Relaxed surfaces of Ta3NbN4 (P-62m)

Miller indices refer to the conventional cell with roughly a = 10.4 Å, c = 2.9 Å. A slab's termination, or an adsorbate's site, needn't be the most stable one. Unless it was free, the lattice is the bulk crystal's, which may come from another functional.

A (11-20) slab (24 N, 6 Nb and 18 Ta atoms), relaxed in r2SCAN with the first 24 atoms held:
48
Lattice="2.9045 0 0 0 18.0378 0 0 0 23.743" pbc="T T F"
Nb 0 0 10.06
Ta 1.452 3.006 10.056
Ta 1.452 6.014 10.052
Ta 0 9.019 10.056
Ta 1.452 12.024 10.052
Ta 1.452 15.032 10.056
N 0 4.511 10.601
N 0 13.527 10.601
N 0 1.781 11.086
N 0 7.248 11.078
N 0 10.79 11.078
N 0 16.257 11.086
Ta 1.452 1.506 12.662
Nb 0 4.513 12.657
Ta 1.452 7.519 12.66
Ta 1.452 10.519 12.66
Nb 0 13.525 12.657
Ta 1.452 16.532 12.662
N 0 0 13.218
N 0 9.019 13.211
N 0 2.733 13.685
N 0 6.292 13.686
N 0 11.745 13.686
N 0 15.305 13.685
Nb 0 4.501 7.397
Nb 0 13.537 7.397
N 0 0 7.499
Ta 1.452 1.488 7.613
Ta 1.452 7.527 7.629
N 0 9.019 7.553
Ta 1.452 10.511 7.629
Ta 1.452 16.55 7.613
N 0 2.804 8.493
N 0 6.202 8.489
N 0 11.836 8.489
N 0 15.234 8.493
Ta 0 0 15.287
Ta 1.452 2.959 15.342
Ta 1.452 6.057 15.341
Nb 0 9.019 15.301
Ta 1.452 11.98 15.341
Ta 1.452 15.079 15.342
N 0 4.508 15.776
N 0 13.53 15.776
N 0 1.741 16.178
N 0 7.267 16.181
N 0 10.771 16.181
N 0 16.296 16.178

A (11-20) slab (24 N, 6 Nb and 18 Ta atoms), relaxed in r2SCAN with the first 24 atoms held:
48
Lattice="2.9045 0 0 0 18.0378 0 0 0 23.7413" pbc="T T F"
Ta 1.452 1.506 10.06
Nb 0 4.513 10.055
Ta 1.452 7.519 10.058
Ta 1.452 10.519 10.058
Nb 0 13.525 10.055
Ta 1.452 16.532 10.06
N 0 0 10.616
N 0 9.019 10.609
N 0 2.733 11.083
N 0 6.292 11.084
N 0 11.745 11.084
N 0 15.305 11.083
Ta 0 0 12.66
Ta 1.452 3.005 12.657
Ta 1.452 6.013 12.66
Nb 0 9.019 12.665
Ta 1.452 12.025 12.66
Ta 1.452 15.033 12.657
N 0 4.508 13.206
N 0 13.53 13.206
N 0 1.771 13.683
N 0 7.238 13.691
N 0 10.8 13.691
N 0 16.267 13.683
Nb 0 0 7.414
Ta 0 9.019 7.393
N 0 4.526 7.508
N 0 13.511 7.508
Ta 1.452 3.035 7.621
Ta 1.452 6.019 7.605
Ta 1.452 12.019 7.605
Ta 1.452 15.003 7.621
N 0 1.712 8.494
N 0 7.341 8.493
N 0 10.697 8.493
N 0 16.326 8.494
Ta 1.452 1.546 15.344
Nb 0 4.511 15.295
Ta 1.452 7.471 15.344
Ta 1.452 10.567 15.344
Nb 0 13.526 15.295
Ta 1.452 16.492 15.344
N 0 0 15.785
N 0 9.019 15.781
N 0 2.76 16.175
N 0 6.258 16.181
N 0 11.78 16.181
N 0 15.278 16.175

A (20-21) slab (60 N, 15 Nb and 45 Ta atoms), relaxed in r2SCAN:
120
Lattice="10.4141 0 0 5.2071 10.7278 0 0 0 26.5982" pbc="T T F"
N 0.983 0.013 7.57
N 6.198 0.032 7.573
N 3.591 5.392 7.568
N 8.802 5.395 7.572
Ta 5.249 1.662 8.129
Ta 10.453 1.652 8.127
Ta 7.853 7.023 8.122
Ta 13.058 7.019 8.123
N 10.997 3.748 8.405
N 5.787 3.756 8.405
Nb 2.605 3.881 8.432
Nb 7.813 3.883 8.429
N 8.397 9.119 8.401
N 13.611 9.115 8.4
Nb 10.418 9.248 8.429
Ta 5.207 9.256 8.451
Ta 2.633 0.406 8.779
Ta 7.842 0.412 8.776
Ta 5.236 5.769 8.772
Ta 10.445 5.773 8.779
N 3.614 2.328 9.393
N 8.821 2.332 9.389
N 6.214 7.706 9.381
N 11.429 7.695 9.39
N 1.018 1.478 9.923
N 6.233 1.488 9.914
N 3.627 6.848 9.91
N 8.833 6.853 9.912
Ta 5.204 3.319 10.449
Ta 10.41 3.316 10.447
Ta 7.81 8.686 10.444
Ta 13.018 8.68 10.447
N 5.744 5.37 10.849
N 3.146 0.004 10.853
N 8.358 0.004 10.853
Nb 7.793 5.364 10.862
N 10.952 5.366 10.852
Nb 13.001 5.36 10.863
Nb 10.401 10.725 10.865
Ta 15.604 10.724 10.868
Ta 5.202 7.413 11.249
Ta 2.601 2.044 11.253
Ta 7.811 2.048 11.251
Ta 10.413 7.411 11.251
N 3.623 3.865 11.826
N 8.829 3.869 11.822
N 6.223 9.238 11.82
N 11.437 9.229 11.825
N 6.234 3.064 12.339
N 11.433 3.055 12.344
N 8.834 8.429 12.338
N 14.04 8.424 12.34
Ta 5.202 4.887 12.888
Ta 10.406 4.885 12.889
Ta 13.016 10.248 12.889
Ta 7.805 10.252 12.887
N 3.153 1.573 13.299
Nb 5.202 1.573 13.299
N 8.367 1.573 13.299
Ta 10.406 1.573 13.299
N 5.751 6.939 13.297
Nb 7.8 6.939 13.298
N 10.958 6.935 13.301
Nb 13.007 6.934 13.3
Ta 2.598 3.621 13.711
Ta 7.809 3.626 13.709
Ta 5.199 8.989 13.709
Ta 10.409 8.987 13.71
N 1.019 0.091 14.254
N 6.234 0.081 14.259
N 3.627 5.444 14.261
N 8.833 5.45 14.258
N 6.23 4.644 14.773
N 11.43 4.635 14.778
N 8.83 10.008 14.772
N 14.036 10.004 14.776
Ta 2.601 1.101 15.345
Ta 7.811 1.098 15.347
Ta 5.206 6.462 15.347
Ta 10.409 6.46 15.349
N 3.146 3.142 15.745
Nb 5.194 3.149 15.733
N 8.358 3.142 15.745
Ta 10.397 3.149 15.731
N 5.745 8.508 15.746
Nb 7.794 8.514 15.735
N 10.951 8.503 15.75
Nb 13.001 8.51 15.737
Ta 10.411 10.554 16.149
Ta 2.603 5.187 16.154
Ta 7.811 5.193 16.151
Ta 5.203 10.557 16.151
N 1.018 1.668 16.676
N 6.233 1.658 16.684
N 3.626 7.021 16.686
N 8.834 7.025 16.688
N 3.614 0.818 17.206
N 8.821 0.813 17.209
N 6.222 6.178 17.208
N 11.421 6.167 17.217
Ta 2.633 2.739 17.819
Ta 7.842 2.734 17.823
Ta 5.238 8.101 17.82
Ta 10.443 8.104 17.826
Ta 10.414 4.617 18.148
Nb 5.211 4.626 18.17
N 3.19 4.754 18.197
N 8.404 4.759 18.199
Nb 7.812 9.993 18.166
Nb 13.02 9.99 18.169
N 5.79 10.126 18.193
N 10.994 10.118 18.193
Ta 5.249 1.483 18.47
Ta 10.453 1.493 18.471
Ta 7.851 6.854 18.475
Ta 13.06 6.851 18.476
N 6.198 3.113 19.025
N 11.397 3.132 19.028
N 8.798 8.482 19.03
N 14.009 8.479 19.026

A (11-21) slab (60 N, 15 Nb and 45 Ta atoms), relaxed in r2SCAN with the first 48 atoms held:
120
Lattice="10.8116 0 0 -4.2354 9.9475 0 0 0 27.8142" pbc="T T F"
N 8.842 0.232 11.484
N 4.278 3.241 11.488
N 1.306 5.205 11.488
N -3.251 8.226 11.484
Nb 5.8 0.59 12.253
Ta 8.697 2.25 12.252
Ta 6.186 3.906 12.254
Nb -1.729 5.567 12.253
Ta 1.17 7.222 12.254
Ta -1.337 8.883 12.252
N 1.765 2.67 12.526
N 5.056 7.648 12.523
N 3.82 0.823 12.754
N -0.74 3.837 12.754
N 7.102 5.799 12.754
N 2.553 8.806 12.754
Ta 0.78 1.18 13.522
Ta 3.679 2.835 13.524
Ta 1.167 4.495 13.524
Nb 4.066 6.151 13.524
Ta 6.963 7.813 13.523
Ta 4.461 9.467 13.523
N 7.569 3.269 13.788
N 0.042 8.244 13.788
N 9.622 1.412 14.02
N 5.058 4.421 14.024
N 2.086 6.386 14.024
N -2.47 9.406 14.02
Ta 3.679 0.116 14.789
Nb 6.58 1.77 14.79
Ta -1.335 3.43 14.789
Ta 6.966 5.086 14.791
Nb -0.949 6.748 14.79
Ta 1.951 8.402 14.791
N 2.545 3.85 15.063
N 5.837 8.829 15.06
N 7.569 0.039 15.291
N 4.6 2.003 15.29
N 0.041 5.017 15.29
N -2.929 6.979 15.291
Ta 9.477 0.7 16.059
Ta 1.561 2.361 16.059
Ta 4.459 4.015 16.06
Ta 1.947 5.676 16.06
Nb 4.847 7.331 16.061
Ta -3.068 8.994 16.059
N 8.349 4.449 16.325
N 0.823 9.425 16.325
N 0.257 0.389 7.598
N 3.553 5.375 7.597
Nb 2.554 3.863 8.498
Ta 5.847 8.844 8.518
Ta 2.02 0.476 8.557
Ta -0.354 2.045 8.557
Ta 5.308 5.455 8.553
Ta 2.939 7.021 8.553
N 6.055 0.98 8.855
N 3.433 2.059 8.935
N 0.55 3.965 8.935
N -1.47 5.955 8.855
N 6.716 7.046 8.927
N 3.852 8.94 8.927
Ta 7.919 1.011 9.671
Ta 5.349 2.706 9.674
Nb 8.372 4.488 9.729
Ta 0.394 5.981 9.674
Ta -2.172 7.682 9.671
Nb 0.85 9.461 9.729
N 0.971 1.469 10.049
N 4.262 6.447 10.041
N 9.29 2.696 10.248
N 6.361 4.633 10.246
N 1.771 7.667 10.246
N -1.159 9.604 10.248
Ta 2.902 1.655 10.991
Ta 0.386 3.319 10.991
Nb 3.276 4.955 11.01
Ta 6.188 6.633 10.99
Ta 3.679 8.292 10.99
Ta 6.565 9.93 11.011
N 6.797 2.101 11.254
N -0.729 7.077 11.254
N 2.535 0.636 16.553
N -0.408 2.582 16.553
N 5.828 5.6 16.558
N 2.869 7.556 16.558
Ta 4.438 1.291 17.314
Nb 7.347 2.936 17.299
Ta -0.551 4.589 17.314
Ta 7.728 6.26 17.313
Nb -0.177 7.91 17.299
Ta 2.732 9.563 17.313
N 0.043 0.065 17.618
N 3.326 5.032 17.622
N 8.34 1.22 17.797
N 5.381 3.178 17.8
N 0.816 6.196 17.8
N -2.144 8.151 17.797
Ta 2.005 0.261 18.648
Ta -0.545 1.947 18.648
Ta 2.324 3.515 18.583
Ta 5.299 5.234 18.65
Ta 2.74 6.926 18.65
Nb 5.614 8.493 18.603
N 5.781 0.576 18.787
N -1.735 5.544 18.787
N 3.345 1.844 19.112
N 0.386 3.8 19.112
N 6.643 6.801 19.113
N 3.655 8.776 19.113
Ta 7.729 0.886 19.728
Ta 5.311 2.492 19.734
Ta 0.212 5.863 19.734
Ta -2.213 7.459 19.728
Nb 8.076 4.033 19.833
Nb 0.547 9.011 19.833
N 8.988 2.319 20.244
N 6.141 4.204 20.249
N 1.463 7.297 20.249
N -1.388 9.178 20.244

A (21-30) slab (48 N, 12 Nb and 36 Ta atoms), relaxed in r2SCAN with the first 42 atoms held:
96
Lattice="2.9045 0 0 0 27.5532 0 0 0 29.3528" pbc="T T F"
N 0 9.454 11.689
N 0 23.23 11.676
Nb 0 4.916 11.992
Nb 0 18.698 11.997
Ta 1.452 1.965 12.562
Ta 1.452 15.745 12.561
N 0 6.858 12.664
N 0 20.641 12.668
Ta 1.452 12.791 13.126
Ta 1.452 26.573 13.129
N 0 3.364 13.339
N 0 17.143 13.341
N 0 0.596 13.388
N 0 14.37 13.381
Ta 0 9.84 13.697
Nb 0 23.62 13.695
Ta 1.452 6.889 14.262
Ta 1.452 20.668 14.268
N 0 11.773 14.367
N 0 25.562 14.369
Ta 1.452 3.936 14.834
Ta 1.452 17.711 14.837
N 0 8.295 15.036
N 0 22.067 15.04
N 0 5.517 15.085
N 0 19.294 15.098
Nb 0 0.985 15.406
Nb 0 14.757 15.4
Ta 1.452 11.805 15.971
Ta 1.452 25.585 15.97
N 0 2.928 16.077
N 0 16.699 16.073
Ta 1.452 8.86 16.538
Ta 1.452 22.631 16.535
N 0 13.204 16.747
N 0 10.437 16.796
N 0 24.21 16.79
N 0 26.983 16.75
Nb 0 5.907 17.103
Ta 0 19.681 17.106
Ta 1.452 2.955 17.676
Ta 1.452 16.729 17.671
Ta 1.452 0.938 7.68
N 0 27.025 7.88
Ta 1.452 25.538 8.175
N 0 2.319 8.257
Nb 0 22.603 8.506
Nb 0 8.907 8.636
Ta 1.452 6.002 9.308
N 0 10.713 9.296
Ta 1.452 19.703 9.324
N 0 24.444 9.321
N 0 18.232 9.498
Ta 1.452 2.956 9.727
N 0 4.548 9.891
Ta 1.452 16.791 9.871
N 0 21.172 9.945
N 0 7.378 9.981
Nb 0 13.791 10.243
Ta 0 27.528 10.208
Ta 1.452 10.825 10.79
N 0 1.901 10.949
Ta 1.452 24.586 10.881
N 0 15.649 10.988
Ta 1.452 21.67 11.439
Ta 1.452 7.906 11.461
N 0 12.254 11.595
N 0 26.031 11.604
N 0 7.845 17.749
N 0 21.613 17.775
Ta 1.452 0.001 18.242
Ta 1.452 13.675 18.322
N 0 4.357 18.428
N 0 18.129 18.398
N 0 1.59 18.484
N 0 15.348 18.53
Nb 0 10.836 18.848
Nb 0 24.572 18.839
Ta 1.452 7.932 19.416
N 0 12.759 19.445
Ta 1.452 21.572 19.392
N 0 26.553 19.452
Ta 1.452 18.633 19.947
Ta 1.452 4.934 20.003
N 0 9.296 20.02
N 0 6.525 20.154
N 0 20.226 20.166
N 0 22.95 20.265
Ta 0 2.072 20.495
Nb 0 15.763 20.496
N 0 17.584 21.011
N 0 3.924 21.079
Ta 1.452 26.816 21.102
Ta 1.452 23.888 21.503
N 0 0.548 21.736
N 0 25.299 21.799

A (22-41) slab (72 N, 18 Nb and 54 Ta atoms), relaxed in r2SCAN with the first 48 atoms held:
144
Lattice="11.9247 0 0 -1.7176 11.8004 0 0 0 25.5663" pbc="T T F"
Ta 4.245 4.907 11.329
Nb 10.211 4.906 11.327
Nb 3.384 10.811 11.327
Nb 9.346 10.805 11.332
N 1.452 1.678 11.74
N 7.416 1.683 11.735
N 0.597 7.581 11.735
N 6.553 7.575 11.745
N 5.138 3.233 12.09
N 11.107 3.222 12.094
N 2.459 5.55 12.09
N 8.416 5.552 12.093
N 4.282 9.128 12.093
N 10.245 9.122 12.096
N 1.589 11.455 12.094
N 7.551 11.453 12.096
Ta 3.534 1.794 12.299
Ta 9.5 1.792 12.298
Ta 1.266 3.756 12.299
Ta 7.226 3.761 12.296
Ta 2.681 7.693 12.296
Ta 8.641 7.689 12.3
Ta 0.405 9.659 12.298
Ta 6.364 9.659 12.3
Nb 0.554 0.641 13.271
Nb 6.517 0.646 13.266
Nb -0.299 6.542 13.266
Ta 5.66 6.543 13.268
N 2.867 3.314 13.679
N 8.831 3.319 13.674
N 2.012 9.216 13.674
N 7.967 9.211 13.684
N 4.721 1.291 14.033
N 10.684 1.288 14.035
N 0.597 4.858 14.033
N 6.553 4.868 14.029
N 3.874 7.185 14.029
N 9.831 7.187 14.031
N -0.264 10.758 14.035
N 5.696 10.763 14.031
Ta 4.949 3.429 14.237
Ta 10.915 3.428 14.237
Ta 2.681 5.392 14.237
Ta 8.641 5.397 14.234
Ta 4.096 9.329 14.234
Ta 10.056 9.325 14.239
Ta 1.82 11.294 14.237
Ta 7.779 11.295 14.239
Ta 1.435 1.659 7.61
Nb 7.4 1.656 7.585
Nb 0.573 7.562 7.585
Nb 6.543 7.564 7.592
N 3.826 4.423 7.911
N 9.794 4.421 7.9
N 2.964 10.329 7.9
N 8.923 10.316 7.903
N 5.624 2.243 8.229
N 11.583 2.225 8.225
N 1.41 5.888 8.229
N 7.369 5.885 8.233
N 4.762 8.14 8.233
N 10.72 8.137 8.232
N 0.533 11.783 8.225
N 6.508 11.78 8.232
Ta 4.345 0.428 8.484
Ta 10.307 0.414 8.493
Ta -0.202 4.361 8.484
Ta 5.752 4.361 8.496
Ta 3.487 6.32 8.496
Ta 9.456 6.318 8.494
Ta -1.075 10.259 8.493
Ta 4.89 10.267 8.494
Ta 2.845 3.289 9.276
Nb 8.804 3.277 9.262
Nb 1.975 9.184 9.262
Nb 7.939 9.178 9.272
N 0.03 0.034 9.828
N 5.992 0.043 9.824
N -0.821 5.936 9.824
N 5.135 5.937 9.834
N 3.709 1.635 10.16
N 9.677 1.621 10.165
N 1.084 3.906 10.16
N 7.038 3.907 10.163
N 2.853 7.528 10.163
N 8.819 7.519 10.169
N 0.21 9.81 10.165
N 6.17 9.81 10.169
Ta 2.109 0.154 10.346
Ta 8.072 0.153 10.346
Ta -0.151 2.11 10.346
Ta 5.809 2.116 10.343
Ta 1.257 6.053 10.343
Ta 7.217 6.052 10.347
Ta -1.011 8.01 10.346
Ta 4.949 8.014 10.347
Nb 1.98 2.289 15.219
Nb 7.944 2.292 15.215
Nb 1.124 8.192 15.215
Ta 7.085 8.191 15.212
N 4.255 4.919 15.667
N 10.218 4.925 15.662
N 3.402 10.821 15.662
N 9.356 10.816 15.675
N 2.876 0.59 15.95
N 8.837 0.595 15.949
N 0.17 2.931 15.95
N 6.134 2.93 15.948
N 2.016 6.492 15.948
N 7.97 6.502 15.943
N -0.684 8.83 15.949
N 5.286 8.824 15.943
Ta 4.965 1.113 16.189
Ta 10.925 1.117 16.193
Ta 0.386 5.074 16.189
Ta 6.349 5.072 16.188
Ta 4.105 7.013 16.188
Ta 10.063 7.019 16.188
Ta -0.469 10.972 16.193
Ta 5.496 10.97 16.188
Nb 3.334 3.855 17.212
Nb 9.298 3.859 17.209
Ta 8.43 9.746 17.191
Nb 2.479 9.757 17.209
N 0.646 0.746 17.501
N 6.61 0.741 17.501
N -0.219 6.648 17.501
N 5.741 6.637 17.504
Ta 6.407 2.752 17.95
Ta 1.801 6.737 17.95
Ta 2.664 0.836 17.951
Ta 8.632 0.839 17.951
N 4.298 2.179 17.969
N 10.259 2.184 17.971
Ta 0.444 2.757 17.951
N 1.537 4.567 17.969
N 7.502 4.567 17.966
Ta 7.758 6.738 17.953
N 3.439 8.081 17.966
N 9.391 8.1 17.963
Ta 5.55 8.648 17.953
Ta -0.413 8.663 17.951
N 0.683 10.467 17.971
N 6.663 10.459 17.963
